Relaxed surfaces of CoBr2 (Pnma)

Miller indices refer to the conventional cell with roughly a = 12.7 Å, b = 3.8 Å, c = 6.0 Å. A slab's termination, or an adsorbate's site, needn't be the most stable one. Unless it was free, the lattice is the bulk crystal's, which may come from another functional.

A (210) slab (32 Br and 16 Co atoms), relaxed in r2SCAN+rVV10 with the first 16 atoms held:
48
Lattice="5.9428 0 0 0 14.738 0 0 0 25.894" pbc="T T F"
Co 3.007 0.682 11.308
Co 2.936 4.434 11.349
Co 5.907 8.051 11.308
Co 0.036 11.803 11.349
Br 1.575 2.535 12.41
Br 1.373 6.215 12.408
Br 1.396 9.904 12.41
Br 1.598 13.584 12.408
Br 4.368 0.657 13.484
Br 4.344 4.345 13.486
Br 4.547 8.026 13.484
Br 4.57 11.714 13.486
Co 5.907 6.127 14.545
Co 3.007 13.496 14.545
Co 2.936 2.509 14.585
Co 0.036 9.878 14.585
Br 4.937 0.201 6.831
Br 4.3 3.784 6.754
Br 3.977 7.57 6.831
Br 4.614 11.153 6.754
Co 3.529 5.604 8.133
Co 5.385 12.974 8.133
Co 3.803 1.893 8.175
Co 5.111 9.262 8.175
Br 1.849 0.803 9.053
Br 1.657 4.5 9.147
Br 1.122 8.172 9.053
Br 1.314 11.869 9.147
Br 4.419 6.179 10.318
Br 4.495 13.548 10.318
Br 4.59 2.53 10.385
Br 4.324 9.899 10.385
Br 1.352 0.661 15.509
Br 1.619 8.03 15.509
Br 1.448 4.381 15.576
Br 1.523 11.75 15.576
Br 4.628 6.06 16.747
Br 4.286 13.429 16.747
Br 4.094 2.388 16.841
Br 4.821 9.757 16.841
Co 2.14 1.299 17.719
Co 0.832 8.668 17.719
Co 0.558 4.956 17.761
Co 2.413 12.325 17.761
Br 1.006 2.991 19.063
Br 1.329 6.776 19.14
Br 1.966 10.36 19.063
Br 1.642 14.145 19.14

A (210) slab (32 Br and 16 Co atoms), relaxed in r2SCAN+rVV10:
48
Lattice="5.9428 0 0 0 14.738 0 0 0 26.9277" pbc="T T F"
Br 1.808 0.812 7.954
Br 1.164 8.181 7.954
Br 1.766 4.237 8.055
Br 1.205 11.606 8.056
Co 2.229 6.358 8.888
Co 0.743 13.727 8.889
Br 4.583 6.082 9.089
Br 4.331 13.451 9.089
Br 4.697 2.39 9.2
Br 4.217 9.759 9.2
Co 3.124 0.744 10.146
Co 3.264 4.11 10.116
Co 5.79 8.113 10.146
Co 5.651 11.478 10.116
Br 1.679 2.557 11.296
Br 1.504 6.284 11.262
Br 1.292 9.926 11.296
Br 1.468 13.653 11.262
Br 4.368 0.617 12.413
Br 4.459 4.28 12.398
Br 4.546 7.986 12.413
Br 4.455 11.649 12.399
Co 5.912 6.13 13.449
Co 3.002 13.499 13.449
Co 2.94 2.506 13.479
Co 0.031 9.875 13.479
Br 1.574 0.65 14.515
Br 1.488 4.355 14.529
Br 1.397 8.019 14.515
Br 1.484 11.724 14.529
Br 4.651 6.079 15.632
Br 4.264 13.448 15.632
Br 4.475 2.352 15.666
Br 4.439 9.721 15.666
Co 2.819 0.523 16.782
Co 0.292 4.527 16.811
Co 0.153 7.892 16.782
Co 2.679 11.895 16.812
Br 1.726 6.246 17.728
Br 1.246 13.615 17.728
Br 1.612 2.554 17.839
Br 1.359 9.923 17.839
Co 5.2 2.278 18.039
Co 3.714 9.647 18.039
Br 4.737 4.399 18.872
Br 4.177 11.768 18.872
Br 4.135 0.455 18.974
Br 4.779 7.824 18.974

A (001) slab (16 Br and 8 Co atoms), relaxed in r2SCAN+rVV10:
24
Lattice="3.7658 0 0 0 12.6682 0 0 0 25.7267" pbc="T T F"
Br 2.824 5.728 6.987
Br 0.941 9.029 7.093
Co 2.824 7.994 8.327
Co 0.941 4.889 8.522
Br 2.824 3.535 9.506
Br 0.941 0.481 9.94
Br 0.941 6.905 9.874
Br 2.824 9.993 10.096
Co 2.824 1.58 11.312
Co 0.941 11.038 11.42
Br 0.941 2.696 12.605
Br 2.824 12.157 12.789
Br 2.824 5.824 12.937
Br 0.941 9.03 13.122
Co 0.941 4.704 14.306
Co 2.824 7.914 14.415
Br 2.824 3.659 15.63
Br 0.941 6.816 15.786
Br 0.941 0.571 15.852
Br 2.824 9.869 16.222
Co 0.941 11.224 17.204
Co 2.824 1.66 17.398
Br 0.941 2.695 18.632
Br 2.824 12.063 18.739

A (101) slab (16 Br and 8 Co atoms), relaxed in r2SCAN+rVV10:
24
Lattice="3.7658 0 0 0 13.9929 0 0 0 24.1278" pbc="T T F"
Br 0.941 11.499 6.996
Br 0.941 2.454 7.919
Br 2.824 8.447 8.25
Co 2.824 11 8.541
Co 2.824 3.899 8.925
Br 0.941 5.522 9.239
Br 2.824 13.59 9.328
Co 0.941 8.154 9.975
Co 0.941 1.021 10.149
Br 0.941 10.617 10.376
Br 2.824 2.61 11.012
Br 2.824 7.679 11.63
Br 0.941 13.886 12.498
Br 0.941 4.962 13.115
Br 2.824 10.948 13.752
Co 2.824 6.551 13.978
Co 2.824 13.411 14.153
Br 0.941 7.975 14.8
Br 2.824 2.05 14.889
Co 0.941 3.673 15.203
Co 0.941 10.564 15.587
Br 0.941 13.118 15.878
Br 2.824 5.117 16.208
Br 2.824 10.066 17.131

A (100) slab (8 Br and 4 Co atoms), relaxed in r2SCAN+rVV10:
12
Lattice="3.7658 0 0 0 5.9428 0 0 0 25.6224" pbc="T T F"
Br 2.824 1.989 6.879
Co 0.941 2.872 8.208
Br 2.824 4.512 9.031
Br 0.941 1.461 10.242
Co 2.824 5.901 11.168
Br 0.941 4.563 12.252
Br 2.824 1.38 13.371
Co 0.941 0.042 14.455
Br 2.824 4.481 15.38
Br 0.941 1.431 16.591
Co 2.824 3.071 17.415
Br 0.941 3.953 18.744

A (102) slab (32 Br and 16 Co atoms), relaxed in r2SCAN+rVV10 with the first 20 atoms held:
48
Lattice="3.7658 0 0 0 26.0241 0 0 0 27.5655" pbc="T T F"
Br 2.824 8.722 11.593
Co 0.941 1.143 11.789
Br 2.824 19.637 11.877
Br 0.941 5.597 12.118
Co 2.824 11.147 12.495
Br 0.941 16.605 12.796
Br 2.824 2.514 12.865
Co 0.941 7.972 13.166
Br 2.824 13.522 13.543
Br 0.941 25.506 13.784
Co 2.824 17.976 13.872
Br 0.941 10.397 14.068
Br 2.824 22.412 14.486
Co 0.941 14.833 14.682
Br 2.824 7.304 14.77
Br 0.941 19.288 15.011
Co 2.824 24.838 15.387
Br 0.941 4.271 15.689
Br 2.824 16.205 15.758
Co 0.941 21.662 16.059
Br 0.941 15.376 7.014
Br 2.824 12.141 7.771
Br 0.941 24.281 7.996
Co 2.824 16.509 8.363
Br 2.824 21.037 8.683
Co 0.941 13.414 8.76
Br 0.941 17.998 9.097
Co 2.824 23.482 9.411
Br 0.941 3.169 9.802
Br 2.824 14.773 10.062
Co 0.941 20.401 10.328
Br 2.824 26 10.613
Br 0.941 11.778 10.911
Co 2.824 4.215 11.111
Br 0.941 22.789 11.142
Br 2.824 1.148 16.679
Co 2.824 5.658 16.826
Br 0.941 13.272 16.799
Br 0.941 24.155 16.957
Br 2.824 9.961 17.364
Co 0.941 2.59 17.456
Br 2.824 20.979 17.59
Br 0.941 6.887 17.951
Co 2.824 12.268 18.124
Br 2.824 3.79 18.738
Co 0.941 9.34 19.143
Br 0.941 11.864 19.833
Br 2.824 8.629 20.586

A (212) slab (40 Br and 20 Co atoms), relaxed in r2SCAN+rVV10:
60
Lattice="9.5939 0 0 -3.6812 13.5 0 0 0 26.2958" pbc="T T F"
Br 2.646 10.191 7.351
Br 3.793 7.033 8.101
Br 1.076 0.446 8.446
Br 5.33 2.611 8.496
Br 2.177 3.969 8.477
Co 1.879 8.317 8.911
Co 3.077 1.767 8.95
Co 4.813 4.989 9.021
Br 7.126 5.825 8.95
Br -0.63 9.094 9.044
Br 0.514 12.599 9.218
Co 2.643 11.555 9.295
Br 0.882 6.477 10.526
Br 3.93 13.174 10.544
Br -0.555 3.004 10.672
Co -1.54 7.286 10.749
Co 0.438 0.621 10.871
Br 2.402 9.727 10.878
Co -0.047 10.781 10.931
Co 1.714 4.122 10.97
Br -2.396 11.685 11.29
Br 2.708 1.711 11.368
Br 4.114 4.988 11.369
Br 5.745 8.298 11.356
Br -0.686 8.985 12.604
Br 7.459 5.589 12.675
Br 0.983 12.304 12.825
Br 6.125 2.196 12.915
Co 6.612 9.965 13.123
Co 3.342 13.271 13.145
Co 8.427 3.249 13.15
Co 5.157 6.555 13.173
Br 9.325 0.824 13.381
Br 1.191 4.216 13.471
Br 4.309 10.932 13.621
Br 2.861 7.535 13.692
Br 3.148 1.309 14.928
Br 6.023 8.223 14.94
Br -1.94 11.532 14.927
Br 4.57 4.835 15.006
Co 0.46 12.399 15.326
Co 5.418 2.4 15.424
Co 2.221 5.74 15.365
Br -0.228 6.793 15.417
Co 3.715 9.234 15.547
Br 6.411 0.016 15.623
Br 7.838 3.346 15.752
Br 1.292 10.043 15.77
Co -0.469 4.966 17.001
Br 1.66 3.921 17.078
Co 2.779 1.253 17.345
Br 2.805 7.427 17.252
Br 4.642 10.696 17.346
Co -2.638 11.531 17.275
Co 0.296 8.204 17.385
Br 0.526 0.41 17.8
Br -0.002 12.551 17.819
Br 4.78 2.574 17.85
Br -1.618 9.488 18.195
Br -0.472 6.329 18.945

A (010) slab (24 Br and 12 Co atoms), relaxed in r2SCAN+rVV10:
36
Lattice="5.9428 0 0 0 12.6682 0 0 0 23.4345" pbc="T T F"
Br 1.494 3.567 6.822
Br 3.917 6.076 6.803
Br 1.477 9.902 6.822
Br 4.997 12.41 6.803
Co 0.178 1.726 7.542
Co 2.794 8.06 7.541
Co 2.801 4.75 8.697
Co 0.171 11.084 8.697
Br 4.481 2.734 8.971
Br 4.433 9.068 8.971
Br 1.629 0.504 9.054
Br 1.343 6.838 9.053
Br 4.268 5.818 10.66
Br 4.647 12.153 10.66
Co 0.052 1.633 10.848
Br 1.54 3.696 10.759
Co 2.919 7.967 10.848
Br 1.432 10.03 10.759
Co 3.024 4.702 12.587
Co 5.891 11.036 12.586
Br 4.511 2.638 12.675
Br 4.403 8.972 12.675
Br 1.296 0.516 12.775
Br 1.675 6.85 12.775
Br 4.6 5.83 14.381
Br 4.314 12.165 14.381
Br 1.509 3.6 14.463
Br 1.462 9.934 14.463
Co 5.772 1.584 14.737
Co 3.142 7.918 14.738
Co 3.149 4.608 15.893
Co 5.765 10.943 15.893
Br 0.946 0.258 16.631
Br 4.466 2.766 16.613
Br 2.026 6.592 16.632
Br 4.449 9.101 16.613

A (111) slab (32 Br and 16 Co atoms), relaxed in r2SCAN+rVV10:
48
Lattice="7.0355 0 0 2.0157 13.0615 0 0 0 26.0082" pbc="T T F"
Br 7.213 5.678 6.968
Br 2.171 1.66 7.2
Co 0.706 3.49 7.71
Br 5.631 2.463 7.851
Br 3.263 11.103 8.264
Br 6.681 12.326 8.265
Br 2.128 7.655 8.875
Br 5.543 8.354 8.943
Co 2.444 0.229 9.168
Co 5.426 10.674 9.254
Co 7.136 6.356 9.48
Br 1.256 4.129 9.988
Br 4.896 5.147 10.096
Co 3.329 9.238 10.221
Co 5.975 2.849 10.288
Br 0.367 0.649 10.576
Br 3.813 1.608 10.861
Br 8.338 10.22 11.4
Br 4.772 11.115 11.557
Br 7.133 6.899 12.062
Br 3.615 7.78 12.307
Co 5.006 5.605 12.609
Co 2.523 12.15 12.569
Br 6.157 3.302 12.808
Br 2.856 4.337 13.2
Co 4.006 2.034 13.4
Co 1.47 8.55 13.439
Br 7.413 12.92 13.701
Br 1.88 0.74 13.946
Br 6.256 9.585 14.451
Br 2.69 10.48 14.608
Br 5.2 6.031 15.147
Br 1.61 6.99 15.433
Co 3.038 4.789 15.72
Co 7.699 11.462 15.787
Br 4.116 2.491 15.913
Br 0.721 3.51 16.02
Co 1.877 1.283 16.528
Co 6.568 7.41 16.84
Co 5.602 10.026 16.754
Br 5.485 12.346 17.065
Br 8.901 13.045 17.133
Br 4.347 8.375 17.743
Br 7.765 9.597 17.744
Br 3.381 5.176 18.157
Co 1.271 4.149 18.298
Br 6.842 5.979 18.808
Br 1.799 1.961 19.04

A (610) slab (48 Br and 24 Co atoms), relaxed in r2SCAN+rVV10 with the first 24 atoms held:
72
Lattice="5.9428 0 0 0 25.9038 0 0 0 23.2966" pbc="T T F"
Br 4.344 1.925 10.727
Br 1.373 4.084 10.728
Co 5.907 6.223 10.693
Br 4.547 8.398 10.723
Br 1.396 10.562 10.732
Br 4.57 14.877 10.727
Br 1.598 17.036 10.728
Co 3.007 19.175 10.693
Br 4.368 21.35 10.723
Br 1.575 23.514 10.732
Co 0.036 12.737 10.762
Co 2.936 25.689 10.762
Co 5.907 2.938 12.535
Co 3.007 15.89 12.535
Br 1.373 0.799 12.569
Br 4.547 5.114 12.565
Br 1.396 7.277 12.574
Co 0.036 9.453 12.603
Br 4.57 11.592 12.569
Br 1.598 13.751 12.569
Br 4.368 18.066 12.565
Br 1.575 20.229 12.574
Co 2.936 22.404 12.603
Br 4.344 24.544 12.569
Br 4.22 1.766 6.836
Br 0.992 10.749 6.832
Br 4.691 14.718 6.837
Br 1.979 23.7 6.831
Br 1.882 4.456 6.917
Br 4.248 8.345 6.898
Br 1.088 17.407 6.917
Br 4.667 21.298 6.899
Co 5.832 12.746 7.524
Co 3.079 25.698 7.524
Co 5.879 19.383 7.65
Co 3.035 6.431 7.65
Co 3.024 3.045 8.735
Co 5.709 9.499 8.693
Co 5.89 15.997 8.735
Co 3.204 22.452 8.695
Br 4.603 5.068 8.846
Br 4.312 18.02 8.847
Br 1.5 0.97 8.942
Br 1.471 13.922 8.942
Br 1.333 7.493 8.953
Br 4.312 11.613 9.008
Br 1.638 20.444 8.953
Br 4.6 24.566 9.008
Br 1.631 4.062 14.289
Br 4.609 8.182 14.343
Br 1.343 17.013 14.289
Br 4.304 21.135 14.344
Br 4.472 1.754 14.355
Br 4.443 14.705 14.354
Br 1.631 23.559 14.45
Br 1.34 10.608 14.45
Co 0.234 6.177 14.603
Co 2.919 12.63 14.562
Co 2.739 19.128 14.601
Co 0.053 25.583 14.562
Co 2.908 9.245 15.646
Co 0.063 22.197 15.647
Co 0.11 2.93 15.773
Co 2.864 15.881 15.773
Br 1.695 7.33 16.399
Br 4.061 11.22 16.38
Br 1.276 20.282 16.398
Br 4.855 24.173 16.38
Br 1.252 0.958 16.46
Br 4.95 4.927 16.465
Br 1.723 13.91 16.461
Br 3.964 17.879 16.465
